Relaxed structures from a DFT study of Be on Ga's site at the Ga core of the 90° Shockley partial in GaAs (F-43m)

They can include metastable forms and reference structures, such as a clean host or a free molecule. Learned potentials proposed many of the starting structures, and made any amorphous part.

The host after the guest has left (288 As and 288 Ga atoms), relaxed in r2SCAN:
576
Lattice="19.6274 -19.6999 0.0151 21.968 19.6999 -0.0305 0 0 16.0337" pbc="T T T"
As 20.431 -16.824 0.015
Ga 22.716 -15.987 0.021
As 15.675 -13.541 0.009
As 22.618 -13.532 0.014
Ga 17.992 -12.716 0.014
Ga 24.894 -12.664 0.008
As 10.977 -10.263 0.018
As 17.966 -10.254 0.01
As 24.875 -10.224 0.005
Ga 20.285 -9.434 0.01
As 20.326 -6.975 0.009
As 27.202 -6.972 0.005
Ga 15.699 -6.166 0.003
Ga 29.511 -6.185 0.02
Ga 8.609 -6.115 0.018
Ga 22.646 -6.145 0.009
As 15.831 -3.702 -0.001
As 22.774 -3.687 0.01
As 29.562 -3.738 0.017
As 8.533 -3.643 0.025
Ga 3.82 -2.866 0.018
Ga 18.197 -2.88 0.004
Ga 25.105 -2.856 0.016
As 18.53 -0.432 0.006
Ga 1.12 0.419 0.028
Ga 20.87 0.421 0.013
Ga 14.384 0.657 0.009
As 35.44 2.812 -0.012
As 7.617 2.9 -0.001
As 21.142 2.871 0.001
Ga 23.486 3.705 0.009
Ga 37.745 3.697 -0.017
Ga 16.634 3.751 -0.009
As 30.599 6.102 0.011
As 16.69 6.182 -0.004
As 23.585 6.163 0.002
Ga 32.937 6.943 -0.008
Ga 18.999 6.988 -0.005
Ga 25.922 6.972 0.008
As 12.131 9.425 -0.009
As 19.018 9.434 -0.006
As 25.952 9.438 -0.001
Ga 14.438 10.194 0.001
Ga 21.32 10.264 -0.009
Ga 28.279 10.259 0.007
As 14.418 12.618 0.022
As 21.284 12.718 -0.017
As 28.258 12.732 -0.006
Ga 23.587 13.544 -0.014
As 23.484 16 -0.024
Ga 31.88 -3.024 0.147
As 3.472 -0.413 0.095
Ga 8.01 0.443 0.092
Ga 30.594 3.615 0.05
As 32.444 -0.636 0.555
As 34.708 -0.625 1.738
Ga 11.054 0.67 1.782
As 12.218 -3.61 1.888
As 16.977 -16.823 2.008
Ga 19.276 -15.987 2.018
As 19.166 -13.534 2.015
As 26.036 -13.488 2
Ga 14.466 -12.754 2.015
Ga 21.468 -12.708 2.017
As 14.465 -10.269 2.011
As 21.44 -10.253 2.012
As 28.299 -10.231 1.996
Ga 30.607 -9.477 2.006
Ga 9.811 -9.413 2.029
Ga 16.797 -9.444 2.016
Ga 23.74 -9.416 2.014
As 30.6 -7.056 2.02
As 16.842 -6.973 2.02
As 23.779 -6.966 2.011
As 9.818 -6.916 2.021
Ga 19.181 -6.158 2.014
Ga 12.166 -6.099 1.958
Ga 26.086 -6.14 2.011
As 5.037 -3.665 2.03
As 19.312 -3.696 2.019
As 26.202 -3.69 2.018
Ga 35.126 -3.033 1.97
Ga 14.637 -2.879 1.968
Ga 21.658 -2.858 2.014
Ga 28.525 -2.89 2.045
As 15.066 -0.424 2.033
As 21.991 -0.412 2.004
As 28.853 -0.441 2.024
Ga 17.439 0.424 1.997
Ga 24.375 0.417 1.988
Ga 39.281 0.423 1.969
As 4.237 2.879 2.011
As 17.691 2.871 1.997
As 24.646 2.869 2
As 10.887 3.055 1.958
Ga 34.149 3.566 1.991
Ga 20.019 3.702 2
Ga 27.031 3.651 2.022
Ga 6.479 3.777 1.986
Ga 13.199 3.799 2.026
As 27.09 6.128 2.004
As 34.103 6.07 1.988
As 13.25 6.221 1.998
As 20.121 6.155 2
Ga 29.439 6.927 2.032
Ga 8.684 7.046 1.959
Ga 15.563 6.98 2.009
Ga 22.439 6.986 2.003
As 15.574 9.412 2.015
As 22.472 9.445 1.997
As 29.459 9.419 2.009
Ga 17.867 10.239 1.999
Ga 24.79 10.271 1.999
As 17.831 12.684 1.99
As 24.766 12.734 1.993
Ga 20.116 13.523 1.987
Ga 27.085 13.568 2
As 20.011 15.974 1.971
Ga 22.288 16.815 1.976
As 21.974 19.272 1.986
Ga 32.907 -6.336 2.06
As 32.904 -3.935 2.128
Ga 7.354 -2.788 2.064
Ga 4.671 0.436 2.076
As 31.72 2.793 2.086
As 7.082 -0.325 2.217
Ga 31.183 0.392 2.328
As 11.737 -0.423 3.828
Ga 11.134 -2.843 3.949
As 38.104 -0.433 3.918
Ga 35.707 0.39 3.854
As 20.437 -16.824 4.021
Ga 22.721 -15.986 4.032
As 15.67 -13.554 4.014
As 22.615 -13.536 4.021
Ga 17.989 -12.726 4.017
Ga 24.899 -12.698 4.021
As 10.977 -10.276 4.026
As 17.969 -10.264 4.015
As 24.867 -10.254 4.016
Ga 13.299 -9.411 4.009
Ga 20.287 -9.44 4.015
Ga 27.159 -9.435 4.007
As 20.332 -6.982 4.012
As 27.171 -7.005 4.016
As 13.319 -6.918 3.994
Ga 29.47 -6.236 4.021
Ga 15.671 -6.125 4.015
Ga 22.648 -6.144 4.014
Ga 8.661 -6.035 4.035
As 29.52 -3.825 4.046
As 36.242 -3.768 4.008
As 22.779 -3.692 4.011
As 15.762 -3.648 4.021
As 8.67 -3.521 4.045
Ga 3.789 -2.875 4.021
Ga 18.149 -2.862 4.008
Ga 25.104 -2.855 4.026
As 3.463 -0.418 4.023
As 18.456 -0.412 4.041
As 25.426 -0.414 4.017
Ga 1.135 0.422 3.997
Ga 20.832 0.42 4.001
As 28.161 2.814 4.046
As 35.405 2.84 3.982
As 14.284 2.896 3.994
As 21.142 2.868 3.999
As 7.546 3.012 4.022
Ga 16.595 3.702 4.009
Ga 23.492 3.696 4.002
Ga 37.736 3.683 3.975
Ga 9.794 3.883 4.024
As 16.678 6.147 4.01
As 23.592 6.159 4
As 9.825 6.291 3.968
Ga 32.934 6.926 4.002
Ga 12.13 7.035 4.007
Ga 18.985 6.969 4.004
Ga 25.929 6.978 4.003
As 19.011 9.417 3.999
As 12.129 9.456 4.005
As 25.966 9.451 3.999
Ga 14.44 10.206 4.029
Ga 21.312 10.253 4
Ga 28.298 10.284 4.007
As 21.274 12.707 3.992
As 28.299 12.772 4
Ga 16.687 13.487 4.001
Ga 23.575 13.533 3.993
As 23.463 15.987 3.983
Ga 18.855 16.816 3.969
Ga 31.803 -3.022 4.105
Ga 27.798 0.345 4.111
Ga 14.026 0.458 4.066
Ga 30.572 3.582 4.109
As 30.597 6.079 4.058
As 14.421 12.626 4.054
Ga 8.062 0.63 4.335
As 31.461 -0.683 4.426
Ga 10.267 0.628 5.448
As 34.861 -0.477 5.936
Ga 39.262 0.412 5.934
As 10.928 2.951 5.942
As 16.954 -16.831 6.015
Ga 19.261 -16 6.023
As 19.157 -13.544 6.024
As 26.033 -13.486 6.04
Ga 14.494 -12.724 6.018
Ga 21.46 -12.716 6.026
As 14.478 -10.251 6.009
As 21.432 -10.261 6.022
As 28.302 -10.224 6.013
Ga 30.608 -9.453 6.025
Ga 9.811 -9.416 6.03
Ga 16.806 -9.435 6.014
Ga 23.732 -9.422 6.017
As 16.846 -6.971 6.005
As 23.767 -6.974 6.02
As 30.604 -7.03 6.03
As 9.82 -6.92 6.034
Ga 19.181 -6.158 6.009
Ga 12.165 -6.083 6.019
Ga 26.072 -6.146 6.02
As 4.996 -3.706 6.019
As 19.304 -3.701 6
As 26.18 -3.707 6.031
As 12.217 -3.589 6.029
Ga 21.645 -2.866 6.005
Ga 35.091 -2.936 6.002
Ga 7.293 -2.818 6.035
Ga 28.466 -2.821 6.013
As 21.943 -0.417 5.994
Ga 24.277 0.424 5.994
As 4.218 2.882 6.029
As 17.694 2.861 6.011
As 24.618 2.873 6.012
Ga 20.019 3.689 6.004
Ga 26.992 3.687 6.022
Ga 34.206 3.656 6.023
Ga 6.469 3.776 6.049
Ga 13.214 3.751 6.005
As 20.123 6.146 6.006
As 34.144 6.128 6.005
As 13.252 6.187 5.996
As 27.072 6.153 6.015
Ga 8.686 7.048 5.991
Ga 15.557 6.973 6.018
Ga 22.44 6.974 6.005
Ga 29.42 6.951 6.036
As 15.577 9.407 6.029
As 22.469 9.432 6.002
As 29.452 9.434 6.017
Ga 17.872 10.23 6.004
Ga 24.785 10.253 6.003
As 17.841 12.672 5.996
As 24.751 12.713 5.996
Ga 20.119 13.531 5.994
Ga 27.064 13.538 5.998
As 20.014 15.987 5.98
Ga 22.294 16.826 5.987
As 21.996 19.286 5.974
Ga 32.903 -6.266 6.071
As 32.876 -3.846 6.118
Ga 14.624 -2.798 6.05
As 28.995 -0.46 6.061
As 6.744 -0.404 6.12
Ga 4.464 0.421 6.07
Ga 17.31 0.421 6.061
As 31.888 2.774 6.113
As 14.913 -0.342 6.18
Ga 32.568 0.373 6.267
As 10.167 -0.397 7.704
Ga 10.803 -2.791 7.933
Ga 27.658 0.358 7.886
Ga 35.959 0.384 7.901
As 20.423 -16.827 8.032
Ga 22.705 -15.989 8.039
As 15.674 -13.541 8.027
As 22.614 -13.533 8.033
Ga 17.991 -12.719 8.029
Ga 24.89 -12.663 8.03
As 10.972 -10.274 8.036
As 17.963 -10.258 8.023
As 24.872 -10.224 8.024
Ga 13.302 -9.439 8.017
Ga 20.28 -9.438 8.024
Ga 27.171 -9.405 8.014
As 13.348 -6.96 7.999
As 20.314 -6.982 8.02
As 27.197 -6.968 8.022
Ga 15.694 -6.155 8.012
Ga 22.629 -6.152 8.02
Ga 29.503 -6.177 8.031
Ga 8.589 -6.131 8.038
As 36.241 -3.791 7.989
As 8.497 -3.67 8.044
As 15.822 -3.694 8.002
As 22.739 -3.7 8.02
As 29.546 -3.737 8.022
Ga 3.81 -2.868 8.037
Ga 18.184 -2.878 8.01
Ga 25.054 -2.858 8.012
As 18.523 -0.433 7.995
As 25.309 -0.417 8.025
As 38.259 -0.439 7.984
Ga 1.119 0.417 8.047
Ga 20.846 0.421 7.995
As 28.125 2.815 8.019
As 35.44 2.816 8.009
As 7.618 2.889 8.017
As 21.14 2.868 8.012
As 14.36 3.006 8.01
Ga 23.48 3.7 8.014
Ga 37.745 3.7 8.002
Ga 9.851 3.8 7.957
Ga 16.645 3.76 8.013
As 30.587 6.065 8.03
As 9.831 6.229 7.974
As 16.713 6.19 8.017
As 23.583 6.158 8.014
Ga 32.92 6.927 8.007
Ga 12.128 7.009 7.996
Ga 19.011 6.996 8.011
Ga 25.916 6.972 8.02
As 12.131 9.431 8
As 19.027 9.439 8.011
As 25.945 9.435 8.014
Ga 14.432 10.219 8.032
Ga 28.272 10.248 8.022
Ga 21.326 10.265 8.006
As 21.285 12.718 7.999
As 28.244 12.716 8.01
Ga 16.692 13.473 7.995
Ga 23.586 13.541 8.001
As 23.479 15.996 7.993
Ga 18.86 16.797 7.991
As 3.46 -0.416 8.113
Ga 7.882 0.409 8.109
Ga 30.54 3.558 8.067
As 14.408 12.65 8.062
Ga 31.852 -3.009 8.171
Ga 13.869 0.628 8.266
As 32.37 -0.619 8.606
Ga 11.637 0.63 9.334
As 34.679 -0.604 9.73
As 12.235 -3.575 9.88
As 10.963 2.948 9.928
As 16.982 -16.822 10.027
Ga 19.279 -15.987 10.038
As 19.165 -13.534 10.033
As 26.037 -13.496 10.016
Ga 14.457 -12.763 10.031
Ga 21.466 -12.71 10.034
As 14.458 -10.277 10.027
As 21.433 -10.256 10.028
As 28.299 -10.235 10.009
Ga 16.792 -9.451 10.028
Ga 30.611 -9.486 10.015
Ga 9.811 -9.407 10.043
Ga 23.733 -9.42 10.029
As 30.605 -7.067 10.019
As 16.835 -6.982 10.027
As 23.763 -6.972 10.025
As 9.825 -6.91 10.034
Ga 19.17 -6.165 10.027
Ga 26.069 -6.151 10.021
Ga 12.171 -6.066 9.966
As 5.028 -3.674 10.047
As 19.294 -3.706 10.028
As 26.155 -3.703 10.016
Ga 35.102 -3.011 9.994
Ga 21.631 -2.865 10.025
Ga 28.466 -2.907 10.022
Ga 14.675 -2.823 9.984
As 28.689 -0.451 9.952
As 15.216 -0.411 10.022
As 21.903 -0.414 10.027
Ga 17.503 0.413 10.023
Ga 24.229 0.435 10.014
Ga 39.31 0.428 9.997
As 4.228 2.875 10.026
As 17.721 2.866 10.011
As 24.616 2.876 10.025
Ga 34.135 3.549 10.007
Ga 20.029 3.7 10.019
Ga 27 3.675 10.023
Ga 6.473 3.765 9.989
Ga 13.203 3.843 9.974
As 27.076 6.145 10.028
As 34.089 6.057 10.004
As 20.132 6.154 10.015
As 13.269 6.255 10.014
Ga 29.433 6.924 10.04
Ga 8.686 7.041 9.967
Ga 15.578 6.996 10.017
Ga 22.444 6.987 10.018
As 15.586 9.424 10.028
As 22.475 9.444 10.013
As 29.46 9.418 10.024
Ga 17.877 10.246 10.015
Ga 24.79 10.27 10.016
As 17.84 12.689 10.009
As 24.764 12.731 10.01
Ga 20.125 13.524 10.005
Ga 27.08 13.563 10.017
As 20.021 15.974 9.993
Ga 22.297 16.815 9.998
As 21.998 19.274 10.02
Ga 32.892 -6.287 10.104
Ga 7.342 -2.8 10.09
Ga 4.644 0.429 10.104
As 31.686 2.746 10.117
As 32.854 -3.863 10.196
As 7.026 -0.345 10.25
Ga 30.968 0.366 10.35
As 11.769 -0.359 11.659
Ga 35.714 0.399 11.845
Ga 11.181 -2.757 11.936
As 38.106 -0.431 11.924
Ga 9.831 3.843 11.935
As 20.44 -16.825 12.042
Ga 22.724 -15.989 12.047
As 15.67 -13.551 12.03
As 22.613 -13.54 12.039
Ga 17.989 -12.725 12.033
Ga 24.898 -12.707 12.032
As 10.975 -10.275 12.041
As 17.965 -10.264 12.031
As 24.86 -10.265 12.03
Ga 27.152 -9.457 12.018
Ga 13.296 -9.407 12.023
Ga 20.283 -9.441 12.031
As 20.322 -6.984 12.029
As 27.153 -7.03 12.024
As 13.318 -6.913 12.002
Ga 29.465 -6.32 12.023
Ga 15.677 -6.141 12.027
Ga 22.637 -6.149 12.028
Ga 8.673 -6.016 12.043
As 29.449 -3.912 12.01
As 36.241 -3.762 12.014
As 15.78 -3.673 12.023
As 22.754 -3.696 12.027
Ga 3.799 -2.877 12.043
Ga 18.163 -2.873 12.033
Ga 25.073 -2.866 12.022
As 25.322 -0.414 12.019
Ga 1.154 0.423 12.037
Ga 14.063 0.425 11.976
Ga 27.641 0.387 11.955
As 28.136 2.822 12.048
As 35.412 2.844 11.992
As 14.292 2.884 11.954
As 21.146 2.875 12.029
As 7.565 3.002 12.018
Ga 16.593 3.694 12.001
Ga 23.485 3.712 12.027
Ga 37.744 3.688 11.989
As 16.688 6.141 12.015
As 23.593 6.172 12.025
As 9.835 6.263 11.961
Ga 32.931 6.925 12.017
Ga 12.129 7.041 12.009
Ga 18.991 6.967 12.016
Ga 25.927 6.994 12.026
As 19.018 9.416 12.014
As 12.128 9.459 12.022
As 25.968 9.463 12.02
Ga 14.442 10.204 12.036
Ga 21.317 10.252 12.017
Ga 28.302 10.293 12.02
As 21.281 12.706 12.01
As 28.308 12.781 12.014
Ga 16.692 13.491 12.015
Ga 23.581 13.533 12.012
As 23.472 15.988 12.004
Ga 18.859 16.818 11.983
As 8.704 -3.502 12.05
As 3.484 -0.418 12.076
As 18.535 -0.428 12.055
Ga 20.861 0.426 12.057
Ga 30.564 3.588 12.12
As 30.588 6.083 12.073
As 14.427 12.626 12.064
Ga 31.668 -3.045 12.2
Ga 8.055 0.616 12.326
As 31.142 -0.642 12.683
Ga 10.327 0.684 13.299
As 28.88 -0.612 13.807
As 34.811 -0.475 13.895
Ga 39.257 0.415 13.947
As 10.921 2.981 13.925
Ga 13.2 3.758 13.921
As 16.958 -16.829 14.03
Ga 19.265 -15.999 14.041
As 19.156 -13.542 14.041
Ga 14.499 -12.717 14.035
Ga 21.46 -12.719 14.043
As 21.428 -10.263 14.039
As 14.479 -10.245 14.024
As 28.304 -10.238 14.023
Ga 30.609 -9.467 14.045
Ga 9.814 -9.409 14.045
Ga 16.81 -9.436 14.034
Ga 23.728 -9.432 14.033
As 16.85 -6.973 14.025
As 23.756 -6.984 14.034
As 9.826 -6.911 14.045
Ga 19.185 -6.16 14.034
Ga 26.063 -6.183 14.033
Ga 12.169 -6.075 14.027
As 5.017 -3.697 14.038
As 19.316 -3.703 14.029
As 26.132 -3.74 14.035
As 12.221 -3.577 14.029
Ga 28.44 -3.014 14.006
Ga 21.658 -2.862 14.038
Ga 35.082 -2.938 13.999
Ga 7.327 -2.826 14.039
As 15.053 -0.425 14.031
Ga 17.432 0.425 14.044
Ga 24.306 0.436 14.049
As 4.234 2.884 14.044
As 17.692 2.871 14.021
As 24.617 2.883 14.036
Ga 20.022 3.7 14.029
Ga 26.984 3.69 14.03
Ga 34.226 3.668 14.036
Ga 6.486 3.776 14.04
As 34.149 6.138 14.019
As 13.253 6.191 14.001
As 20.123 6.154 14.026
As 27.075 6.157 14.033
Ga 8.694 7.033 13.982
Ga 15.56 6.967 14.012
Ga 22.441 6.983 14.028
As 15.581 9.397 14.032
As 22.472 9.439 14.023
As 29.454 9.446 14.032
Ga 17.874 10.227 14.015
Ga 24.789 10.261 14.024
As 17.845 12.669 14.007
As 24.759 12.721 14.017
Ga 20.123 13.53 14.009
Ga 27.076 13.545 14.014
As 20.019 15.986 13.991
Ga 22.298 16.826 14.003
As 21.99 19.285 13.994
As 26.038 -13.489 14.051
As 30.603 -7.044 14.051
Ga 32.904 -6.288 14.076
As 32.872 -3.863 14.126
Ga 14.64 -2.878 14.057
As 21.974 -0.415 14.05
Ga 4.52 0.429 14.114
As 31.903 2.805 14.125
Ga 29.421 6.964 14.051
As 6.827 -0.404 14.172
Ga 32.553 0.407 14.357
As 10.459 -0.329 15.719
Ga 35.918 0.365 15.899
Ga 9.83 3.828 15.93
Ga 13.309 -9.433 16.033
Ga 27.176 -9.412 16.027
As 13.348 -6.955 16.012
As 36.243 -3.794 15.984
Ga 10.856 -2.786 15.973
As 25.513 -0.416 15.985
As 38.231 -0.44 15.979
Ga 27.923 0.403 15.993
As 28.189 2.852 16.009
As 14.279 3.035 16.004
As 9.829 6.245 15.989
Ga 12.131 7.002 16.008
Ga 16.692 13.467 16.004
Ga 18.859 16.798 15.995
